Relaxed surfaces of Ra2BaZrO5 (P4/mmm)

Miller indices refer to the conventional cell with roughly a = 4.2 Å, c = 19.4 Å. A slab's termination, or an adsorbate's site, needn't be the most stable one. Unless it was free, the lattice is the bulk crystal's, which may come from another functional.

A (001) slab (4 Ba, 20 O, 8 Ra and 4 Zr atoms), relaxed in r2SCAN with the first 16 atoms held:
36
Lattice="5.9231 0 0 0 5.9231 0 0 0 32.5638" pbc="T T F"
O 0 0 12.202
O 2.962 2.962 12.202
Ra 0 0 14.894
O 2.962 0 14.894
O 0 2.962 14.894
Ra 2.962 2.962 14.894
O 0 0 17.586
O 2.962 2.962 17.586
Ba 2.962 0 17.676
Ba 0 2.962 17.676
Zr 0 0 19.687
O 1.481 1.481 19.678
O 4.442 1.481 19.678
Zr 2.962 2.962 19.687
O 1.481 4.442 19.678
O 4.442 4.442 19.678
O 0 0 7.993
Ra 2.961 0 8.01
Ra 0 2.961 8.01
O 2.961 2.961 7.993
Zr 0 0 10.08
O 1.582 1.38 10.087
O 4.543 1.582 10.087
Zr 2.962 2.961 10.08
O 1.38 4.341 10.087
O 4.342 4.543 10.087
Ba 2.962 0 12.124
Ba 0 2.961 12.124
Ra 2.957 0.002 21.757
Ra 5.918 2.96 21.757
O 2.957 2.967 21.851
O 5.919 5.917 21.851
O 2.69 0.231 24.414
O 5.651 2.731 24.414
Ra 0.038 0.076 24.554
Ra 2.999 2.885 24.553

A (110) slab (8 Ba, 40 O, 16 Ra and 8 Zr atoms), relaxed in r2SCAN with the first 32 atoms held:
72
Lattice="5.9231 0 0 0 19.4195 0 0 0 27.7662" pbc="T T F"
Ra 0 0 12.402
O 2.962 0 12.402
O 0 2.776 12.402
Ra 2.962 2.831 12.402
Zr 0 4.916 12.402
Ba 2.962 6.928 12.402
O 0 7.018 12.402
Ra 0 9.71 12.402
O 2.962 9.71 12.402
O 0 12.401 12.402
Ba 2.962 12.491 12.402
Zr 0 14.503 12.402
O 0 16.644 12.402
Ra 2.962 16.588 12.402
O 1.481 4.926 13.883
O 4.442 4.926 13.883
O 1.481 14.493 13.883
O 4.442 14.493 13.883
O 0 0 15.364
Ra 2.962 0 15.364
Ra 0 2.831 15.364
O 2.962 2.776 15.364
Zr 2.962 4.916 15.364
Ba 0 6.928 15.364
O 2.962 7.018 15.364
O 0 9.71 15.364
Ra 2.962 9.71 15.364
O 2.962 12.401 15.364
Ba 0 12.491 15.364
Zr 2.962 14.503 15.364
Ra 0 16.588 15.364
O 2.962 16.644 15.364
O 4.769 4.98 8.337
O 4.769 14.44 8.337
Ra 0.046 2.803 9.403
O 2.838 2.852 9.433
Zr 3.169 4.928 9.449
Zr 3.169 14.492 9.449
Ra 0.046 16.617 9.403
O 2.838 16.568 9.433
Ba 0.055 6.993 9.506
O 2.741 6.969 9.496
Ba 0.055 12.427 9.506
O 2.741 12.45 9.496
Ra 3.031 0 9.578
Ra 3.027 9.71 9.552
O 5.67 9.71 9.75
O 5.613 0 9.773
O 1.288 4.895 10.761
O 1.288 14.524 10.761
O 4.265 4.939 11.091
O 4.265 14.48 11.091
O 1.304 4.939 16.675
O 1.304 14.48 16.675
O 4.249 4.895 17.006
O 4.249 14.524 17.006
O 2.652 0 17.993
O 2.708 9.71 18.016
Ra 0.069 0 18.188
Ra 0.066 9.71 18.215
O 5.799 2.852 18.333
Zr 0.207 4.928 18.317
Ba 3.017 6.993 18.26
O 5.702 6.969 18.27
Ba 3.017 12.427 18.26
O 5.702 12.45 18.27
Zr 0.207 14.492 18.317
O 5.799 16.568 18.333
Ra 3.007 2.803 18.363
Ra 3.007 16.617 18.363
O 1.807 4.98 19.43
O 1.807 14.44 19.43

A (100) slab (6 Ba, 30 O, 12 Ra and 6 Zr atoms), relaxed in r2SCAN with the first 18 atoms held:
54
Lattice="4.1883 0 0 0 19.4195 0 0 0 26.3906" pbc="T T F"
Ra 0 0 12.148
O 0 2.776 12.148
Zr 0 4.916 12.148
O 2.094 4.926 12.148
O 0 7.018 12.148
Ra 0 9.71 12.148
O 0 12.401 12.148
Zr 0 14.503 12.148
O 2.094 14.493 12.148
O 0 16.644 12.148
O 2.094 0 14.242
Ra 2.094 2.831 14.242
O 0 4.926 14.242
Ba 2.094 6.928 14.242
O 2.094 9.71 14.242
Ba 2.094 12.491 14.242
O 0 14.493 14.242
Ra 2.094 16.588 14.242
O 2.094 4.92 7.882
O 2.094 14.499 7.882
Ra 0 0 8.032
Zr 0 4.901 8.032
Zr 0 14.518 8.032
Ra 0 9.71 8.08
O 0 2.801 8.156
O 0 6.994 8.24
O 0 12.425 8.24
O 0 16.619 8.156
O 2.094 0 9.725
O 2.094 9.71 9.793
Ra 2.094 2.844 9.948
Ba 2.094 6.895 9.94
Ba 2.094 12.524 9.94
Ra 2.094 16.575 9.948
O 0 4.892 10.037
O 0 14.527 10.037
Ra 0 9.71 16.243
Ra 0 0 16.328
Zr 0 4.913 16.448
O 2.094 4.926 16.356
Zr 0 14.507 16.448
O 2.094 14.494 16.356
O 0 2.783 16.506
O 0 7.022 16.456
O 0 12.398 16.456
O 0 16.637 16.506
O 2.094 0 17.979
O 2.094 9.71 17.958
Ba 2.094 7.062 18.236
Ba 2.094 12.357 18.236
Ra 2.094 2.772 18.351
Ra 2.094 16.647 18.351
O 0 4.944 18.49
O 0 14.475 18.49

A (212) slab (12 Ba, 60 O, 24 Ra and 12 Zr atoms), relaxed in r2SCAN with the first 42 atoms held:
108
Lattice="9.3652 0 0 1.873 19.7775 0 0 0 26.585" pbc="T T F"
Ba 6.556 8.399 11.259
Ra 2.81 18.239 11.268
O 1.873 6.434 11.638
Ra 3.746 1.419 11.652
Ra 9.365 11.308 11.652
O 7.492 16.182 11.665
Ra 6.556 4.376 12.035
Ba 2.81 14.217 12.044
O 9.365 8.665 12.162
O 5.619 18.471 12.178
O 6.556 1.596 12.571
O 4.683 6.611 12.558
Zr 9.365 6.601 12.56
O 2.81 11.485 12.571
Zr 5.619 16.369 12.583
O 10.302 16.36 12.585
O 9.365 4.499 12.965
O 5.619 14.306 12.981
Ba 2.81 8.754 13.098
Ra 8.429 18.594 13.108
Ra 9.365 1.774 13.491
O 7.492 6.788 13.477
Ra 5.619 11.663 13.491
O 3.746 16.537 13.504
Ra 2.81 4.731 13.874
Ba 8.429 14.571 13.884
O 5.619 9.02 14.001
O 1.873 18.826 14.017
O 2.81 1.951 14.411
O 0.937 6.966 14.397
Zr 5.619 6.956 14.399
O 8.429 11.84 14.411
Zr 1.873 16.724 14.422
O 6.556 16.714 14.424
O 5.619 4.854 14.804
O 1.873 14.66 14.82
Ba 8.429 9.109 14.937
Ra 4.683 18.949 14.947
Ra 5.619 2.129 15.33
O 3.746 7.143 15.317
Ra 1.873 12.017 15.33
O 9.365 16.892 15.344
Ra 2.062 0.462 8.111
O 9.298 5.718 8.083
Ra 7.669 10.445 8.131
O 5.569 15.371 8.149
Ra 4.643 3.829 8.517
Ba 10.279 13.634 8.632
O 3.975 17.824 8.702
O 7.706 8.078 8.8
O 2.821 5.792 8.966
Zr 7.601 5.977 8.952
O 9.991 10.976 9.035
O 8.466 15.487 9.004
Zr 3.86 15.733 8.973
O 4.36 1.079 9.054
O 7.173 3.886 9.221
Ba 1.054 7.86 9.249
Ra 6.737 17.665 9.152
O 3.372 13.679 9.28
O 5.624 6.188 9.757
O 1.888 15.974 9.787
Ra 7.392 1.126 9.934
Ra 3.664 11.034 9.944
Ra 0.984 4.148 10.045
Ba 6.622 14.006 10.114
O 0.822 1.183 10.227
O 6.497 11.112 10.312
O 3.614 8.442 10.506
O 9.242 18.232 10.473
Zr 3.766 6.369 10.617
Zr 9.402 16.125 10.654
O 8.412 6.138 10.76
O 4.659 15.912 10.782
O 3.848 4.103 11.051
O 9.52 13.938 11.124
Ra 8.503 4.994 15.64
Ba 4.78 14.821 15.589
O 8.545 2.192 15.863
O 1.686 9.368 15.937
O 4.782 12.085 15.891
O 7.349 19.182 16.01
O 6.512 7.403 16.309
O 2.782 17.136 16.316
Zr 1.906 7.219 16.381
Zr 7.529 16.969 16.411
O 1.939 5.139 16.542
O 7.561 14.913 16.491
Ba 4.559 9.451 16.629
Ra 10.205 19.274 16.721
Ra 1.859 2.451 17.072
Ra 7.455 12.329 17.091
O 9.345 7.321 17.319
O 5.591 17.052 17.349
O 4.371 2.351 17.638
Ra 4.596 5.387 17.733
O 10.01 12.276 17.663
Ba 10.23 15.187 17.678
O 2.975 7.846 17.943
Zr 7.515 7.699 17.999
Zr 3.754 17.444 18.012
O 8.592 17.526 17.991
O 3.792 19.452 18.037
O 7.584 9.691 18.054
Ba 0.959 9.934 18.398
Ra 6.583 19.715 18.503
O 6.574 6.463 19.092
O 2.746 16.225 19.065

A (210) slab (12 Ba, 60 O, 24 Ra and 12 Zr atoms), relaxed in r2SCAN with the first 36 atoms held:
108
Lattice="9.3652 0 0 0 19.4195 0 0 0 26.2217" pbc="T T F"
O 8.429 0 11.706
Ra 8.429 2.831 11.706
O 3.746 4.926 11.706
Ba 8.429 6.928 11.706
O 8.429 9.71 11.706
Ba 8.429 12.491 11.706
O 3.746 14.493 11.706
Ra 8.429 16.588 11.706
Ra 1.873 0 12.643
O 1.873 2.776 12.643
Zr 1.873 4.916 12.643
O 6.556 4.926 12.643
O 1.873 7.018 12.643
Ra 1.873 9.71 12.643
O 1.873 12.401 12.643
Zr 1.873 14.503 12.643
O 6.556 14.493 12.643
O 1.873 16.644 12.643
O 4.683 0 13.579
Ra 4.683 2.831 13.579
O 0 4.926 13.579
Ba 4.683 6.928 13.579
O 4.683 9.71 13.579
Ba 4.683 12.491 13.579
O 0 14.493 13.579
Ra 4.683 16.588 13.579
Ra 7.492 0 14.516
O 7.492 2.776 14.516
O 2.81 4.926 14.516
Zr 7.492 4.916 14.516
O 7.492 7.018 14.516
Ra 7.492 9.71 14.516
O 7.492 12.401 14.516
O 2.81 14.493 14.516
Zr 7.492 14.503 14.516
O 7.492 16.644 14.516
O 1.834 4.998 8.106
O 1.834 14.422 8.106
Ra 6.593 2.657 8.157
Ra 6.593 16.762 8.157
Ba 6.562 7.152 8.261
Ba 6.562 12.267 8.261
O 6.794 0 8.533
O 6.749 9.71 8.524
O 9.153 2.828 8.809
O 9.153 16.591 8.809
Zr 0.102 4.928 8.931
O 4.753 4.993 8.88
O 9.047 6.979 8.881
O 9.047 12.441 8.881
O 4.753 14.426 8.88
Zr 0.102 14.492 8.931
Ra 0.029 0 9.091
Ra 0.03 9.71 9.092
Ra 2.839 2.945 9.677
O 7.436 4.859 9.686
Ba 2.86 6.82 9.727
Ba 2.86 12.6 9.727
O 7.436 14.56 9.686
Ra 2.839 16.474 9.677
O 2.633 0 10.19
O 2.655 9.71 10.154
O 5.604 2.748 10.622
O 5.604 16.671 10.622
Zr 5.615 4.911 10.691
O 5.69 7.037 10.698
O 5.69 12.382 10.698
Zr 5.615 14.509 10.691
O 0.889 4.924 10.764
O 0.889 14.496 10.764
Ra 5.468 0 10.855
Ra 5.463 9.71 10.897
O 5.621 4.911 15.368
Ba 1.078 6.934 15.407
Ba 1.078 12.485 15.407
O 5.621 14.509 15.368
Ra 1.05 2.84 15.478
Ra 1.05 16.58 15.478
O 0.92 9.71 15.922
O 0.942 0 16.012
O 3.782 7.041 16.141
O 3.782 12.379 16.141
O 3.772 2.774 16.235
O 3.772 16.646 16.235
Ra 3.844 0 16.316
Ra 3.842 9.71 16.332
Zr 3.799 4.937 16.521
O 8.384 4.925 16.463
Zr 3.799 14.483 16.521
O 8.384 14.495 16.463
O 6.715 0 17.089
O 6.687 9.71 17.105
Ra 6.456 2.876 17.348
O 1.796 4.983 17.254
Ba 6.48 6.919 17.262
Ba 6.48 12.501 17.262
O 1.796 14.437 17.254
Ra 6.456 16.544 17.348
O 5.01 4.978 18.055
O 5.01 14.442 18.055
Zr 0.055 4.944 18.162
Zr 0.055 14.475 18.162
Ra 9.027 0 18.269
Ra 9.017 9.71 18.26
O 8.912 3.068 18.586
O 8.814 6.789 18.589
O 8.814 12.63 18.589
O 8.912 16.351 18.586

A (311) slab (16 Ba, 80 O, 32 Ra and 16 Zr atoms), relaxed in r2SCAN with the first 54 atoms held:
144
Lattice="13.2444 0 0 -3.9733 19.4646 0 0 0 26.3021" pbc="T T F"
O 0 10.138 11.263
Ra 6.622 10.138 11.263
O 6.622 7.452 11.447
Ba 0 7.363 11.453
Zr 6.622 5.356 11.59
O -1.987 14.955 11.599
O 4.636 14.955 11.599
O 6.622 3.22 11.735
Ra 0 3.275 11.731
O 0 0.451 11.924
Ra 6.622 0.451 11.924
O 2.649 17.146 12.113
Ra 9.271 17.091 12.117
O 4.636 5.41 12.25
O 11.258 5.41 12.25
Zr 2.649 15.01 12.259
O 2.649 12.913 12.402
Ba 9.271 13.003 12.396
Ra 2.649 10.228 12.585
O 9.271 10.228 12.585
O 2.649 7.542 12.768
Ba 9.271 7.453 12.774
Zr 2.649 5.446 12.911
O 0.662 15.045 12.92
O 7.284 15.045 12.92
O 2.649 3.31 13.057
Ra 9.271 3.365 13.053
Ra 2.649 0.541 13.245
O 9.271 0.541 13.245
O -1.324 17.236 13.434
Ra 5.298 17.181 13.438
O 0.662 5.501 13.571
O 7.284 5.501 13.571
Zr -1.324 15.1 13.58
O -1.324 13.004 13.723
Ba 5.298 13.093 13.717
Ra -1.324 10.318 13.906
O 5.298 10.318 13.906
Ba 5.298 7.543 14.095
O -1.324 7.633 14.089
Zr 11.92 5.536 14.232
O 3.311 15.136 14.241
O 9.933 15.136 14.241
O 11.92 3.4 14.378
Ra 5.298 3.455 14.374
O 5.298 0.631 14.567
Ra 11.92 0.631 14.567
Ra 1.324 17.271 14.76
O 7.947 17.326 14.756
O 3.311 5.591 14.892
O 9.933 5.591 14.892
Zr 7.947 15.19 14.901
O 7.947 13.094 15.044
Ba 1.324 13.183 15.038
O 2.107 13.046 7.982
O 1.78 16.638 7.96
Ra 1.607 19.281 8.026
Ra 8.025 16.827 8.236
O 3.214 5.233 8.423
Zr 1.27 14.743 8.383
O 9.514 5.253 8.462
Ba 7.935 12.559 8.663
O 8.182 19.176 8.665
Ra 1.452 9.886 8.813
Ba 8.028 7.192 9.027
O -0.589 14.545 9.023
O 5.934 14.661 8.964
Zr 1.366 5.214 9.056
O 8.111 10.149 9.131
Ra 8.051 3.291 9.159
O 1.445 7.396 9.183
O -2.687 16.747 9.231
Ra 1.171 0.481 9.313
O 1.401 3.15 9.343
O 7.609 0.082 9.416
Ra 4.118 16.857 9.535
O 6.143 5.226 9.596
O 10.35 12.765 9.619
O -0.639 5.333 9.699
Zr -2.551 14.785 9.712
Ba 4.022 12.819 9.773
Ba 4.005 7.138 9.991
O 4.231 0.156 10.139
Zr 10.618 5.298 10.135
Ra 10.539 10.01 10.083
O 3.597 10.204 10.105
O 8.651 14.877 10.147
Ra 4.042 3.363 10.15
O 2.026 14.831 10.21
O 10.369 7.426 10.34
Ra 10.581 0.468 10.506
O 10.39 3.187 10.512
O 6.66 17.006 10.659
Ra -0.01 17.05 10.834
Zr 6.633 14.901 10.881
O 2.009 5.319 10.983
O 6.769 12.792 11.023
O 8.62 5.328 11.096
Ba 0.03 12.847 11.26
Ra 8.056 10.481 15.177
Ba 1.261 7.701 15.308
O 1.157 10.275 15.374
O 5.942 15.214 15.396
O 7.869 7.747 15.477
O -0.68 15.266 15.497
Ra 1.3 3.467 15.623
Zr 7.978 5.674 15.579
Ra 8.08 0.61 15.667
O 1.793 0.82 15.668
O 7.81 3.51 15.897
O 4.167 17.4 15.966
O 4.157 13.13 16.163
O -0.641 5.643 16.265
Ra -2.725 17.229 16.318
O 5.955 5.731 16.388
O 10.82 10.337 16.377
Ra 4.032 10.543 16.369
Zr 3.958 15.28 16.356
Ba -2.698 13.465 16.533
O 10.401 0.947 16.647
Ba 10.554 7.77 16.669
Zr 3.871 5.695 16.792
O 1.962 15.285 16.772
O 4.127 7.709 16.903
O 8.428 15.302 16.891
Ra 3.937 0.627 16.992
Ra 10.625 3.587 17.09
O -0.081 17.491 17.115
O 4.307 3.696 17.183
O 6.438 10.402 17.294
O -0.113 13.249 17.29
Ra 6.537 17.345 17.329
Zr -0.041 15.361 17.425
Ba 6.528 13.393 17.465
O 1.98 5.606 17.587
O 8.526 5.794 17.572
Ra -0.206 10.659 17.703
Ba 6.603 8.04 17.792
O -0.444 7.915 18.048
O 5.053 15.344 18.023
Ra 6.762 3.929 18.146
Zr 0.057 6.003 18.109
O -1.885 15.387 18.057
O 12.228 4.694 18.943

A (310) slab (16 Ba, 80 O, 32 Ra and 16 Zr atoms), relaxed in r2SCAN with the first 68 atoms held:
144
Lattice="13.2444 0 0 0 19.4195 0 0 0 26.5155" pbc="T T F"
O 2.649 0 11.271
Ra 9.271 0 11.271
Ra 2.649 2.831 11.271
O 9.271 2.776 11.271
Zr 9.271 4.916 11.271
Ba 2.649 6.928 11.271
O 9.271 7.018 11.271
O 2.649 9.71 11.271
Ra 9.271 9.71 11.271
O 9.271 12.401 11.271
Ba 2.649 12.491 11.271
Zr 9.271 14.503 11.271
Ra 2.649 16.588 11.271
O 9.271 16.644 11.271
O 0.662 4.926 11.933
O 7.284 4.926 11.933
O 0.662 14.493 11.933
O 7.284 14.493 11.933
Ra 5.298 0 12.596
O 11.92 0 12.596
O 5.298 2.776 12.596
Ra 11.92 2.831 12.596
Zr 5.298 4.916 12.596
Ba 11.92 6.928 12.596
O 5.298 7.018 12.596
Ra 5.298 9.71 12.596
O 11.92 9.71 12.596
O 5.298 12.401 12.596
Ba 11.92 12.491 12.596
Zr 5.298 14.503 12.596
O 5.298 16.644 12.596
Ra 11.92 16.588 12.596
O 3.311 4.926 13.258
O 9.933 4.926 13.258
O 3.311 14.493 13.258
O 9.933 14.493 13.258
Ra 1.324 0 13.92
O 7.947 0 13.92
O 1.324 2.776 13.92
Ra 7.947 2.831 13.92
Zr 1.324 4.916 13.92
Ba 7.947 6.928 13.92
O 1.324 7.018 13.92
Ra 1.324 9.71 13.92
O 7.947 9.71 13.92
O 1.324 12.401 13.92
Ba 7.947 12.491 13.92
Zr 1.324 14.503 13.92
O 1.324 16.644 13.92
Ra 7.947 16.588 13.92
O 5.96 4.926 14.582
O 12.582 4.926 14.582
O 5.96 14.493 14.582
O 12.582 14.493 14.582
O 3.973 0 15.244
Ra 10.596 0 15.244
Ra 3.973 2.831 15.244
O 10.596 2.776 15.244
Zr 10.596 4.916 15.244
Ba 3.973 6.928 15.244
O 10.596 7.018 15.244
O 3.973 9.71 15.244
Ra 10.596 9.71 15.244
O 10.596 12.401 15.244
Ba 3.973 12.491 15.244
Zr 10.596 14.503 15.244
Ra 3.973 16.588 15.244
O 10.596 16.644 15.244
O 12.2 4.967 8.129
O 12.2 14.452 8.129
O 4.486 3.048 8.385
O 4.587 6.799 8.403
O 4.587 12.621 8.403
O 4.486 16.371 8.385
Ra 4.118 0 8.747
Ra 10.721 2.864 8.71
Zr 3.929 4.935 8.707
Ra 4.232 9.71 8.712
Zr 3.929 14.485 8.707
Ra 10.721 16.555 8.71
Ba 10.737 6.966 8.815
Ba 10.737 12.453 8.815
O 10.775 0 9.198
O 10.789 9.71 9.164
O 8.536 4.934 9.315
O 2.096 4.985 9.347
O 2.096 14.434 9.347
O 8.536 14.486 9.315
Zr 13.232 4.926 9.813
Zr 13.232 14.493 9.813
Ra 6.738 2.856 9.949
Ra 6.738 16.563 9.949
O 6.171 0 10.05
O 13.162 2.798 10.036
Ba 6.745 6.906 10.005
Ba 6.745 12.513 10.005
O 13.162 16.621 10.036
Ra 13.146 0 10.116
O 13.124 7.014 10.126
O 6.28 9.71 10.06
Ra 13.189 9.71 10.122
O 13.124 12.406 10.126
O 4.741 4.921 10.539
O 4.741 14.499 10.539
O 11.251 4.904 10.692
O 11.251 14.515 10.692
O 2.073 4.887 15.849
O 2.073 14.533 15.849
O 8.603 4.9 15.977
O 8.603 14.519 15.977
O 0.36 0 16.446
Ra 6.674 0 16.455
Zr 6.544 4.913 16.485
O 0.296 9.71 16.459
Ra 6.653 9.71 16.462
Zr 6.544 14.506 16.485
O 6.899 2.846 16.638
O 6.938 6.961 16.595
O 6.938 12.459 16.595
O 6.899 16.574 16.638
Ra 0.032 2.947 16.739
Ba 0.072 6.828 16.683
Ba 0.072 12.591 16.683
Ra 0.032 16.473 16.739
O 11.039 4.935 17.246
O 11.039 14.485 17.246
O 9.094 0 17.336
O 4.762 4.941 17.324
O 4.762 14.478 17.324
O 9.1 9.71 17.363
O 2.643 7.015 17.475
O 2.643 12.405 17.475
O 2.638 2.798 17.588
Ba 9.357 7.057 17.578
Ba 9.357 12.362 17.578
O 2.638 16.621 17.588
Ra 2.554 0 17.683
Ra 9.351 2.745 17.671
Ra 2.526 9.71 17.686
Ra 9.351 16.674 17.671
Zr 2.637 4.914 17.796
Zr 2.637 14.506 17.796
O 0.817 4.964 18.422
O 0.817 14.455 18.422

A (102) slab (6 Ba, 30 O, 12 Ra and 6 Zr atoms), relaxed in r2SCAN with the first 18 atoms held:
54
Lattice="4.1883 0 0 0 21.149 0 0 0 26.6839" pbc="T T F"
Ra 0 5.598 11.834
O 0 10.82 11.806
Ra 0 16.172 11.834
O 0 0.376 11.862
Ra 2.094 12.744 12.636
Ba 2.094 2.214 12.655
O 0 8.07 12.9
O 0 18.721 12.933
Zr 0 9.999 13.732
O 2.094 9.99 13.729
O 2.094 4.769 13.757
O 2.094 15.343 13.757
Zr 0 20.687 13.781
O 2.094 20.696 13.785
O 0 1.468 14.614
O 0 11.965 14.58
Ba 2.094 7.323 14.859
Ra 2.094 17.943 14.878
O 0 12.742 8.096
O 0 2.386 8.195
Ra 0 7.447 8.184
Ra 0 18.141 8.161
Ra 2.094 14.155 8.735
Ba 2.094 3.632 8.859
O 0 9.57 9.286
O 0 20.287 9.258
O 2.094 17.213 9.419
O 2.094 6.566 9.469
Zr 0 11.618 9.73
Zr 0 1.18 9.792
O 2.094 1.254 10.017
O 2.094 11.706 9.97
O 0 13.72 10.76
O 0 3.164 10.882
Ba 2.094 9.139 11.068
Ra 2.094 19.75 11.08
Ra 0 3.945 15.563
O 0 8.845 15.593
Ra 0 14.496 15.579
O 0 19.564 15.651
Ba 2.094 0.881 16.868
Ra 2.094 11.366 16.885
O 2.094 3.461 17.16
O 2.094 14.082 17.167
O 0 16.949 17.323
O 0 6.233 17.398
Zr 0 8.429 17.524
Zr 0 19.181 17.584
O 2.094 8.13 17.665
O 2.094 18.866 17.829
O 0 21.046 18.101
O 0 10.264 18.156
Ba 2.094 5.424 18.52
Ra 2.094 16.109 18.593

A (311) slab (16 Ba, 80 O, 32 Ra and 16 Zr atoms), relaxed in r2SCAN with the first 54 atoms held:
144
Lattice="13.2444 0 0 -3.9733 19.4646 0 0 0 26.3541" pbc="T T F"
O 6.622 3.22 11.264
Ra 0 3.275 11.26
O 0 0.451 11.453
Ra 6.622 0.451 11.453
O 2.649 17.146 11.642
Ra 9.271 17.091 11.645
O 4.636 5.41 11.778
O 11.258 5.41 11.778
Zr 2.649 15.01 11.787
O 2.649 12.913 11.93
Ba 9.271 13.003 11.924
Ra 2.649 10.228 12.113
O 9.271 10.228 12.113
O 2.649 7.542 12.297
Ba 9.271 7.453 12.303
Zr 2.649 5.446 12.44
O 0.662 15.045 12.449
O 7.284 15.045 12.449
O 2.649 3.31 12.585
Ra 9.271 3.365 12.581
Ra 2.649 0.541 12.774
O 9.271 0.541 12.774
O -1.324 17.236 12.963
Ra 5.298 17.181 12.967
O 0.662 5.501 13.1
O 7.284 5.501 13.1
Zr -1.324 15.1 13.109
Ba 5.298 13.093 13.245
O -1.324 13.004 13.252
Ra -1.324 10.318 13.435
O 5.298 10.318 13.435
Ba 5.298 7.543 13.624
O -1.324 7.633 13.618
Zr 11.92 5.536 13.761
O 3.311 15.136 13.77
O 9.933 15.136 13.77
O 11.92 3.4 13.907
Ra 5.298 3.455 13.903
O 5.298 0.631 14.095
Ra 11.92 0.631 14.095
Ra 1.324 17.271 14.288
O 7.947 17.326 14.284
O 3.311 5.591 14.421
O 9.933 5.591 14.421
Zr 7.947 15.19 14.43
O 7.947 13.094 14.573
Ba 1.324 13.183 14.567
O 1.324 10.408 14.756
Ra 7.947 10.408 14.756
Ba 1.324 7.633 14.945
O 7.947 7.723 14.939
Zr 7.947 5.626 15.082
O -0.662 15.226 15.091
O 5.96 15.226 15.091
O 2.252 6.523 7.801
Ra 1.669 9.64 8.31
Ba 7.911 12.659 8.293
O 1.806 11.988 8.394
O 1.68 3.134 8.523
Zr 1.245 5.068 8.546
O -0.831 14.961 8.538
Ba 7.922 7.505 8.603
O 5.668 14.711 8.576
O 8.122 10 8.731
Ra 7.964 3.034 8.758
Ra 1.422 0.23 9.01
O 5.967 5.168 9.137
O -0.65 5.444 9.091
Ra 4.013 16.807 9.056
O 10.276 12.87 9.24
Zr -2.621 14.997 9.248
Ba 3.881 12.871 9.337
O -2.601 17.115 9.332
O 8.126 0.558 9.357
O 10.296 7.331 9.579
O 8.517 15 9.62
O 10.501 3.29 9.713
Ba 4.056 7.145 9.662
Ra 10.582 10.166 9.667
O 3.885 9.699 9.766
O 2.18 14.992 9.788
Zr 10.673 5.329 9.884
Ba 0.255 13.074 9.913
Ra 4.024 3.164 9.98
Ra 0.077 16.908 10.185
Ra 10.506 0.314 10.27
O 3.595 0.47 10.34
O 8.629 5.25 10.309
Zr 6.588 15.004 10.327
O 1.979 5.316 10.39
O 6.37 17.129 10.427
O 0.101 9.808 10.565
O 6.77 12.832 10.577
O 6.749 7.447 10.883
Ra 6.463 10.174 10.877
Zr 6.624 5.34 11.066
Ba 0.04 7.408 11.131
O -2.09 14.974 11.182
O 4.673 14.954 11.249
O 7.984 3.452 15.189
Ra 1.411 3.617 15.312
Ra 8.004 0.794 15.404
Ra -2.555 17.49 15.533
O 1.166 0.625 15.641
O 5.95 5.613 15.588
O -0.672 5.65 15.691
Ba -2.59 13.113 15.733
O 3.881 17.413 15.711
O 4.114 13.15 15.776
Ra 3.991 10.404 15.886
O 10.948 10.581 15.893
Zr 3.959 15.212 15.866
O 4.214 7.799 16.07
Ba 10.577 7.604 16.426
O 4.158 3.556 16.47
O 1.934 15.248 16.533
O 10.872 0.737 16.568
Ra 4.094 0.9 16.602
Zr 3.978 5.752 16.554
Ra 10.525 3.827 16.729
O 8.519 15.144 16.751
Ra 6.471 17.487 16.787
O 6.395 10.685 16.871
O 1.984 5.789 16.981
O -0.254 13.247 17.036
Ba 6.348 13.176 17.042
Zr -0.03 15.247 16.958
O 8.421 5.755 17.069
O 0.075 17.332 17.064
O -0.085 7.897 17.198
Ra -0.047 10.492 17.188
Ba 6.543 7.787 17.384
O 6.434 0.606 17.505
O -0.082 3.686 17.613
Zr -0.048 5.827 17.622
O 4.828 15.512 17.667
Ra 6.557 3.855 17.779
Ra -0.189 1.102 17.868
O -2.042 15.405 17.907
Ra 2.61 17.601 18.079
O 5.078 5.899 18.213
O 11.359 5.912 18.243
O 9.103 17.584 18.228
Zr 9.406 15.75 18.341
